Relaxed structures from a DFT study of AlMe3 adsorbed on fluorinated α-Al2O3(0001), with 15.3 bridging F per nm²

They can include metastable forms and reference structures, such as a clean host or a free molecule. Learned potentials proposed many of the starting structures, and made any amorphous part.

A slab (Al43C3F42H9O42), relaxed in r2SCAN+rVV10 with the first 28 atoms held:
139
Lattice="12.5758 0 0 -6.2879 10.891 0 0 0 27" pbc="T T F"
F 10.91 0.639 5
F 1.387 1.123 5.001
F 3.873 1.349 5.001
F 6.419 2.195 5.001
F 9.472 2.679 5
F -0.618 2.905 5
F 1.928 3.751 5
F 4.981 4.235 5
F 7.466 4.461 5
F -2.563 5.307 5
F 0.489 5.791 5
F 2.975 6.017 5
F 5.521 6.863 5
F -4.002 7.347 5
F -1.516 7.573 5
F 1.03 8.419 5.001
F 4.082 8.903 5
F 6.568 9.129 5
F -3.462 9.975 5
F -0.409 10.459 5
F 2.077 10.684 5
Al 5.391 1.038 5.824
Al 0.899 2.593 5.824
Al 8.984 4.149 5.824
Al 4.492 5.705 5.824
Al 0.001 7.261 5.824
Al -4.49 8.817 5.824
Al 3.594 10.373 5.824
Al 2.696 0.519 6.153
Al 10.78 2.074 6.152
Al 6.289 3.631 6.153
Al 1.797 5.186 6.152
Al -2.694 6.742 6.152
Al 5.391 8.298 6.152
Al 0.899 9.855 6.152
O 4.28 0.077 7.066
O 6.779 0.557 7.065
O 9.605 0.924 7.066
O -0.211 1.631 7.066
O 2.287 2.112 7.065
O 5.114 2.48 7.066
O 7.873 3.188 7.066
O 10.371 3.668 7.065
O 0.622 4.036 7.065
O 3.381 4.745 7.067
O 5.88 5.224 7.066
O 8.707 5.591 7.066
O -1.11 6.3 7.065
O 1.389 6.78 7.066
O 4.214 7.147 7.067
O 6.975 7.855 7.065
O -3.102 8.336 7.065
O -0.275 8.703 7.066
O 2.483 9.412 7.066
O 4.982 9.891 7.066
O -4.767 10.259 7.066
Al 0.001 -0.001 7.882
Al 8.086 1.556 7.882
Al 3.594 3.111 7.881
Al -0.898 4.668 7.879
Al 7.187 6.224 7.882
Al 2.695 7.781 7.881
Al -1.796 9.336 7.882
Al 5.391 1.038 8.426
Al 0.898 2.591 8.425
Al 8.983 4.149 8.426
Al 4.492 5.705 8.427
Al 0 7.262 8.425
Al -4.489 8.817 8.426
Al 3.595 10.373 8.425
O 8.363 0.112 9.242
O 11.189 0.482 9.242
O 1.113 0.961 9.242
O 3.871 1.669 9.243
O 6.697 2.038 9.243
O 9.197 2.517 9.242
O -0.622 3.224 9.239
O 2.207 3.592 9.239
O 4.705 4.074 9.243
O 7.464 4.78 9.243
O -2.285 5.15 9.242
O 0.215 5.631 9.241
O 2.968 6.335 9.249
O 5.801 6.705 9.24
O 8.3 7.184 9.242
O -1.52 7.892 9.241
O 1.309 8.258 9.245
O 3.808 8.74 9.24
O 6.566 9.448 9.241
O -3.183 9.817 9.243
O -0.683 10.297 9.24
Al 2.696 0.519 10.165
Al 10.78 2.073 10.164
Al 6.29 3.631 10.165
Al 1.797 5.179 10.152
Al -2.693 6.743 10.163
Al 5.394 8.298 10.162
Al 0.9 9.855 10.161
Al 0.001 0 10.479
Al 8.085 1.556 10.478
Al 3.595 3.111 10.478
Al -0.899 4.665 10.474
Al 7.189 6.224 10.478
Al 2.7 7.782 10.477
Al -1.795 9.336 10.478
F 7.058 0.399 11.311
F 9.6 1.241 11.31
F -0.485 1.469 11.31
F 2.565 1.958 11.311
F 5.109 2.8 11.313
F 7.6 3.024 11.312
F -1.925 3.512 11.311
F 0.622 4.349 11.293
F 3.104 4.583 11.309
F 6.159 5.07 11.311
F 8.705 5.909 11.31
F -1.377 6.135 11.311
F 1.662 6.627 11.333
F 4.216 7.459 11.298
F 6.704 7.693 11.309
F -2.821 8.178 11.312
F -0.276 9.017 11.297
F 2.211 9.246 11.313
F 5.259 9.735 11.309
F -4.771 10.578 11.311
F -2.279 10.804 11.311
H -1.074 7.698 13.608
H 3.779 6.47 13.776
H 3.293 8.171 13.822
H 1.48 4.067 13.857
H -0.234 4.493 13.938
H 0.105 8.975 13.943
Al 1.22 6.636 14.137
C 3.094 7.182 14.243
C -0.209 7.967 14.22
C 0.759 4.744 14.321
H 3.385 7.239 15.299
H -0.575 8.021 15.253
H 0.746 4.494 15.39

A slab (Al43C3F42H9O42), relaxed in r2SCAN+rVV10 with the first 28 atoms held:
139
Lattice="12.5758 0 0 -6.2879 10.891 0 0 0 27" pbc="T T F"
F 10.91 0.639 5
F 1.387 1.123 5.001
F 3.873 1.349 5.001
F 6.419 2.195 5.001
F 9.472 2.679 5
F -0.618 2.905 5
F 1.928 3.751 5
F 4.981 4.235 5
F 7.466 4.461 5
F -2.563 5.307 5
F 0.489 5.791 5
F 2.975 6.017 5
F 5.521 6.863 5
F -4.002 7.347 5
F -1.516 7.573 5
F 1.03 8.419 5.001
F 4.082 8.903 5
F 6.568 9.129 5
F -3.462 9.975 5
F -0.409 10.459 5
F 2.077 10.684 5
Al 5.391 1.038 5.824
Al 0.899 2.593 5.824
Al 8.984 4.149 5.824
Al 4.492 5.705 5.824
Al 0.001 7.261 5.824
Al -4.49 8.817 5.824
Al 3.594 10.373 5.824
Al 2.696 0.519 6.153
Al 10.78 2.075 6.152
Al 6.289 3.631 6.153
Al 1.797 5.186 6.152
Al -2.694 6.742 6.152
Al 5.391 8.299 6.152
Al 0.899 9.854 6.152
O 4.28 0.076 7.066
O 6.778 0.556 7.066
O 9.605 0.924 7.066
O -0.212 1.632 7.065
O 2.287 2.113 7.067
O 5.114 2.481 7.067
O 7.873 3.188 7.066
O 10.371 3.668 7.065
O 0.623 4.036 7.067
O 3.382 4.743 7.066
O 5.88 5.223 7.067
O 8.707 5.591 7.066
O -1.11 6.3 7.065
O 1.389 6.78 7.065
O 4.215 7.147 7.065
O 6.975 7.855 7.065
O -3.103 8.335 7.065
O -0.276 8.704 7.066
O 2.483 9.412 7.065
O 4.982 9.892 7.065
O -4.767 10.259 7.065
Al 0.001 0 7.881
Al 8.085 1.556 7.882
Al 3.595 3.112 7.881
Al -0.898 4.668 7.881
Al 7.188 6.224 7.882
Al 2.696 7.781 7.879
Al -1.796 9.335 7.882
Al 5.391 1.037 8.426
Al 0.899 2.593 8.426
Al 8.984 4.149 8.426
Al 4.494 5.705 8.425
Al -0.001 7.263 8.424
Al -4.491 8.816 8.425
Al 3.594 10.373 8.425
O 8.362 0.112 9.242
O 11.188 0.482 9.241
O 1.112 0.96 9.24
O 3.87 1.669 9.24
O 6.698 2.038 9.241
O 9.197 2.517 9.242
O -0.621 3.225 9.24
O 2.209 3.596 9.244
O 4.703 4.075 9.248
O 7.463 4.78 9.242
O -2.286 5.15 9.242
O 0.213 5.63 9.238
O 2.972 6.332 9.242
O 5.8 6.705 9.24
O 8.299 7.184 9.241
O -1.52 7.893 9.241
O 1.308 8.26 9.242
O 3.807 8.739 9.238
O 6.565 9.448 9.24
O -3.184 9.817 9.24
O -0.683 10.296 9.242
Al 1.792 5.188 10.148
Al 2.694 0.516 10.161
Al 10.78 2.074 10.163
Al 6.291 3.63 10.162
Al -2.693 6.743 10.164
Al 5.392 8.298 10.161
Al 0.899 9.854 10.164
Al 0 -0.001 10.477
Al 8.086 1.555 10.477
Al 3.595 3.105 10.478
Al -0.9 4.667 10.477
Al 7.188 6.224 10.478
Al 2.697 7.78 10.474
Al -1.796 9.336 10.478
F 7.057 0.4 11.311
F 9.601 1.241 11.31
F -0.483 1.469 11.309
F 2.555 1.955 11.3
F 5.112 2.794 11.306
F 7.6 3.025 11.31
F -1.926 3.512 11.311
F 0.623 4.346 11.295
F 3.099 4.572 11.339
F 6.157 5.068 11.31
F 8.703 5.909 11.31
F -1.38 6.137 11.309
F 1.673 6.618 11.308
F 4.213 7.461 11.299
F 6.702 7.692 11.309
F -2.825 8.181 11.31
F -0.28 9.02 11.311
F 2.211 9.245 11.311
F 5.257 9.735 11.308
F -4.773 10.575 11.308
F -2.282 10.806 11.308
H 4.933 6.122 13.6
H 0.539 6.008 13.692
H 4.415 2.808 13.818
H 2.749 2.22 13.916
H 0.247 4.297 14.039
H 3.639 7.256 14
Al 2.784 4.805 14.161
C 4.064 6.28 14.244
C 3.446 2.97 14.296
C 0.866 5.16 14.299
H 0.625 5.418 15.338
H 4.453 6.354 15.267
H 3.593 2.741 15.359

A slab (Al43C3F42H9O42), relaxed in r2SCAN+rVV10 with the first 28 atoms held:
139
Lattice="12.5758 0 0 -6.2879 10.891 0 0 0 27" pbc="T T F"
F 10.91 0.639 5
F 1.387 1.123 5.001
F 3.873 1.349 5.001
F 6.419 2.195 5.001
F 9.472 2.679 5
F -0.618 2.905 5
F 1.928 3.751 5
F 4.981 4.235 5
F 7.466 4.461 5
F -2.563 5.307 5
F 0.489 5.791 5
F 2.975 6.017 5
F 5.521 6.863 5
F -4.002 7.347 5
F -1.516 7.573 5
F 1.03 8.419 5.001
F 4.082 8.903 5
F 6.568 9.129 5
F -3.462 9.975 5
F -0.409 10.459 5
F 2.077 10.684 5
Al 5.391 1.038 5.824
Al 0.899 2.593 5.824
Al 8.984 4.149 5.824
Al 4.492 5.705 5.824
Al 0.001 7.261 5.824
Al -4.49 8.817 5.824
Al 3.594 10.373 5.824
Al 2.696 0.519 6.153
Al 10.78 2.075 6.152
Al 6.289 3.631 6.153
Al 1.797 5.187 6.152
Al -2.694 6.742 6.152
Al 5.39 8.298 6.152
Al 0.9 9.854 6.152
O 4.28 0.076 7.067
O 6.778 0.555 7.067
O 9.605 0.924 7.066
O -0.212 1.632 7.065
O 2.287 2.112 7.066
O 5.113 2.479 7.066
O 7.873 3.188 7.066
O 10.371 3.668 7.066
O 0.622 4.035 7.066
O 3.381 4.744 7.065
O 5.88 5.224 7.066
O 8.707 5.592 7.066
O -1.11 6.3 7.066
O 1.388 6.779 7.066
O 4.215 7.147 7.066
O 6.975 7.856 7.066
O -3.103 8.336 7.067
O -0.276 8.704 7.067
O 2.484 9.412 7.066
O 4.982 9.892 7.065
O -4.766 10.259 7.067
Al 0 0 7.88
Al 8.086 1.556 7.882
Al 3.594 3.113 7.881
Al -0.898 4.668 7.882
Al 7.187 6.224 7.882
Al 2.696 7.779 7.882
Al -1.794 9.335 7.881
Al 5.392 1.037 8.425
Al 0.897 2.595 8.425
Al 8.984 4.148 8.426
Al 4.492 5.705 8.426
Al 0.002 7.259 8.426
Al -4.491 8.816 8.427
Al 3.594 10.371 8.426
O 8.362 0.112 9.243
O 11.188 0.482 9.242
O 1.11 0.963 9.237
O 3.87 1.663 9.243
O 6.699 2.037 9.24
O 9.197 2.516 9.243
O -0.622 3.224 9.242
O 2.206 3.591 9.244
O 4.704 4.072 9.239
O 7.464 4.78 9.241
O -2.285 5.149 9.242
O 0.215 5.628 9.243
O 2.972 6.335 9.243
O 5.799 6.705 9.242
O 8.299 7.184 9.242
O -1.521 7.891 9.24
O 1.309 8.261 9.24
O 3.808 8.739 9.242
O 6.564 9.447 9.24
O -3.18 9.819 9.248
O -0.687 10.299 9.248
Al 2.689 0.519 10.149
Al 10.78 2.075 10.165
Al 6.29 3.63 10.16
Al 1.798 5.185 10.166
Al -2.695 6.739 10.163
Al 5.391 8.297 10.164
Al 0.902 9.853 10.162
Al 8.085 1.555 10.479
Al 3.595 3.11 10.478
Al -0.897 4.667 10.479
Al 7.186 6.222 10.479
Al 2.696 7.778 10.479
Al -1.792 9.327 10.478
Al 6.285 10.889 10.476
F 7.053 0.399 11.313
F 9.6 1.241 11.311
F -0.482 1.468 11.31
F 2.569 1.947 11.311
F 5.114 2.789 11.295
F 7.6 3.024 11.311
F -1.926 3.512 11.312
F 0.618 4.352 11.312
F 3.109 4.576 11.314
F 6.156 5.066 11.309
F 8.701 5.908 11.31
F -1.384 6.137 11.31
F 1.667 6.623 11.311
F 4.212 7.464 11.31
F 6.702 7.692 11.311
F -2.827 8.179 11.31
F -0.274 9.009 11.296
F 2.212 9.249 11.31
F 5.26 9.735 11.311
F -4.767 10.568 11.288
F -2.286 10.793 11.345
H 5.517 2.086 13.802
H 3.854 2.692 13.823
H -1.516 8.585 13.78
H -4.656 9.717 13.816
H -0.175 9.735 13.85
H 1.323 0.567 13.876
Al 3.862 0.111 14.118
C 4.529 1.944 14.247
C -1.167 9.511 14.246
C -4.344 10.655 14.28
H 4.632 2.197 15.31
H -1.029 9.276 15.309
H -4.596 10.573 15.345

A slab (Al43C3F42H9O42), relaxed in r2SCAN+rVV10 with the first 28 atoms held:
139
Lattice="12.5758 0 0 -6.2879 10.891 0 0 0 27" pbc="T T F"
F 10.91 0.639 5
F 1.387 1.123 5.001
F 3.873 1.349 5.001
F 6.419 2.195 5.001
F 9.472 2.679 5
F -0.618 2.905 5
F 1.928 3.751 5
F 4.981 4.235 5
F 7.466 4.461 5
F -2.563 5.307 5
F 0.489 5.791 5
F 2.975 6.017 5
F 5.521 6.863 5
F -4.002 7.347 5
F -1.516 7.573 5
F 1.03 8.419 5.001
F 4.082 8.903 5
F 6.568 9.129 5
F -3.462 9.975 5
F -0.409 10.459 5
F 2.077 10.684 5
Al 5.391 1.038 5.824
Al 0.899 2.593 5.824
Al 8.984 4.149 5.824
Al 4.492 5.705 5.824
Al 0.001 7.261 5.824
Al -4.49 8.817 5.824
Al 3.594 10.373 5.824
Al 2.696 0.519 6.153
Al 10.78 2.075 6.152
Al 6.289 3.631 6.153
Al 1.797 5.186 6.152
Al -2.693 6.742 6.152
Al 5.391 8.298 6.151
Al 0.899 9.854 6.152
O 4.28 0.076 7.066
O 6.778 0.556 7.065
O 9.604 0.924 7.065
O -0.212 1.632 7.065
O 2.287 2.112 7.066
O 5.113 2.48 7.066
O 7.873 3.188 7.065
O 10.371 3.668 7.066
O 0.622 4.036 7.066
O 3.381 4.744 7.065
O 5.88 5.225 7.067
O 8.707 5.592 7.065
O -1.11 6.299 7.065
O 1.389 6.779 7.066
O 4.216 7.147 7.067
O 6.975 7.855 7.066
O -3.103 8.335 7.066
O -0.276 8.703 7.065
O 2.483 9.412 7.065
O 4.982 9.891 7.065
O -4.768 10.259 7.065
Al 0.001 0.001 7.878
Al 8.084 1.556 7.882
Al 3.594 3.112 7.882
Al -0.897 4.668 7.881
Al 7.189 6.223 7.88
Al 2.695 7.78 7.88
Al -1.795 9.335 7.881
Al 5.39 1.037 8.425
Al 0.899 2.594 8.426
Al 8.984 4.148 8.425
Al 4.492 5.705 8.426
Al 0.001 7.26 8.426
Al -4.489 8.817 8.424
Al 3.592 10.375 8.424
O 8.361 0.113 9.241
O 11.189 0.484 9.238
O 1.112 0.96 9.24
O 3.87 1.668 9.241
O 6.697 2.038 9.24
O 9.196 2.517 9.241
O -0.622 3.225 9.241
O 2.205 3.594 9.242
O 4.704 4.072 9.239
O 7.463 4.781 9.239
O -2.287 5.15 9.242
O 0.214 5.629 9.242
O 2.972 6.336 9.242
O 5.8 6.71 9.247
O 8.294 7.185 9.245
O -1.519 7.891 9.239
O 1.307 8.261 9.242
O 3.804 8.741 9.237
O 6.566 9.446 9.239
O -3.184 9.818 9.24
O -0.684 10.296 9.242
Al 5.383 8.302 10.148
Al 2.696 0.518 10.162
Al 10.779 2.075 10.163
Al 6.287 3.628 10.16
Al 1.797 5.186 10.164
Al -2.694 6.742 10.162
Al 0.899 9.854 10.164
Al 0 0.004 10.472
Al 8.085 1.556 10.478
Al 3.593 3.111 10.478
Al -0.898 4.668 10.477
Al 7.186 6.219 10.477
Al 2.694 7.779 10.477
Al -1.795 9.335 10.477
F 7.055 0.401 11.31
F 9.6 1.241 11.309
F -0.486 1.469 11.309
F 2.562 1.955 11.309
F 5.109 2.795 11.308
F 7.599 3.027 11.308
F -1.928 3.513 11.31
F 0.617 4.354 11.31
F 3.109 4.58 11.31
F 6.149 5.067 11.297
F 8.698 5.911 11.314
F -1.385 6.136 11.31
F 1.668 6.624 11.312
F 4.213 7.468 11.307
F 6.7 7.694 11.334
F -2.83 8.179 11.298
F -0.281 9.02 11.309
F 2.212 9.248 11.31
F 5.254 9.734 11.291
F -4.777 10.574 11.309
F -2.285 10.802 11.311
H -3.726 9.439 13.628
H 5.22 6.006 13.687
H 4.423 9.255 13.814
H 6.897 5.487 13.898
H -3.297 7.743 13.889
H 5.705 10.463 13.951
Al 6.714 8.074 14.124
C 6.145 6.206 14.234
C -3.967 8.544 14.207
C 5.371 9.485 14.307
H -3.709 8.776 15.248
H 5.936 5.964 15.284
H 5.14 9.607 15.373
